Relaxed surfaces of CaHfO3 (Pnma)

Miller indices refer to the conventional cell with roughly a = 5.7 Å, b = 8.0 Å, c = 5.5 Å. A slab's termination, or an adsorbate's site, needn't be the most stable one. Unless it was free, the lattice is the bulk crystal's, which may come from another functional.

A (001) slab (8 Ca, 8 Hf and 24 O atoms), relaxed in RPBE:
40
Lattice="5.8221 0 0 0 8.1106 0 0 0 25.7625" pbc="T T F"
O 3.862 4.116 7.776
O 3.862 8.05 7.776
O 0.275 2.028 8.035
Ca 2.68 2.028 8.316
Ca 2.758 6.083 8.513
O 0.309 6.083 8.579
Hf 5.599 0.069 8.658
Hf 5.599 3.987 8.658
O 1.739 0.34 9.772
O 1.739 3.715 9.772
O 4.802 0.352 10.449
O 4.802 3.703 10.449
O 3.221 6.083 10.835
Hf 2.902 4.065 11.412
Hf 2.902 8.101 11.412
Ca 0.331 2.028 11.451
Ca 5.558 6.083 11.629
O 2.761 2.028 11.998
O 1.267 4.528 12.62
O 1.267 7.638 12.62
O 4.178 4.528 13.142
O 4.178 7.638 13.142
O 5.672 2.028 13.764
Ca 2.647 6.083 14.133
Ca 3.242 2.028 14.312
Hf 5.813 4.065 14.351
Hf 5.813 8.101 14.351
O 0.31 6.083 14.927
O 1.891 0.352 15.314
O 1.891 3.703 15.314
O 4.65 0.34 15.99
O 4.65 3.715 15.99
Hf 2.688 0.069 17.104
Hf 2.688 3.987 17.104
O 3.22 6.083 17.184
Ca 5.669 6.083 17.249
Ca 5.591 2.028 17.447
O 3.186 2.028 17.727
O 0.951 4.116 17.986
O 0.951 8.05 17.986

A (001) slab with F added as an adsorbate (8 Ca, 1 F, 8 Hf and 24 O atoms, net moment 1 μB), relaxed in RPBE with the first 27 atoms held:
41
Lattice="5.8221 0 0 0 8.1106 0 0 0 25.7625" pbc="T T F"
O 3.862 4.116 6.526
O 3.862 8.05 6.526
O 0.275 2.028 6.785
Ca 2.68 2.028 7.066
O 0.309 6.083 7.329
Ca 2.758 6.083 7.263
Hf 5.599 0.069 7.408
Hf 5.599 3.987 7.408
O 1.739 0.34 8.522
O 1.739 3.715 8.522
O 4.802 0.352 9.199
O 4.802 3.703 9.199
O 3.221 6.083 9.585
Ca 0.331 2.028 10.201
Hf 2.902 4.065 10.162
Hf 2.902 8.101 10.162
Ca 5.558 6.083 10.379
O 2.761 2.028 10.748
O 1.267 4.528 11.37
O 1.267 7.638 11.37
O 4.178 4.528 11.892
O 4.178 7.638 11.892
O 5.672 2.028 12.514
Ca 2.647 6.083 12.883
Ca 3.242 2.028 13.062
Hf 5.813 4.065 13.101
Hf 5.813 8.101 13.101
O 0.267 6.073 13.676
O 1.863 0.414 14.024
O 1.839 3.72 14.183
O 4.646 0.367 14.721
O 4.587 3.607 14.664
O 3.163 6.133 15.602
Hf 2.67 0.04 15.784
Hf 2.987 3.975 15.951
Ca 5.62 6.076 16.049
Ca 5.596 1.902 16.229
O 0.997 4.01 16.445
O 3.213 1.947 16.486
O 0.94 7.99 16.716
F 4.248 4.526 17.49
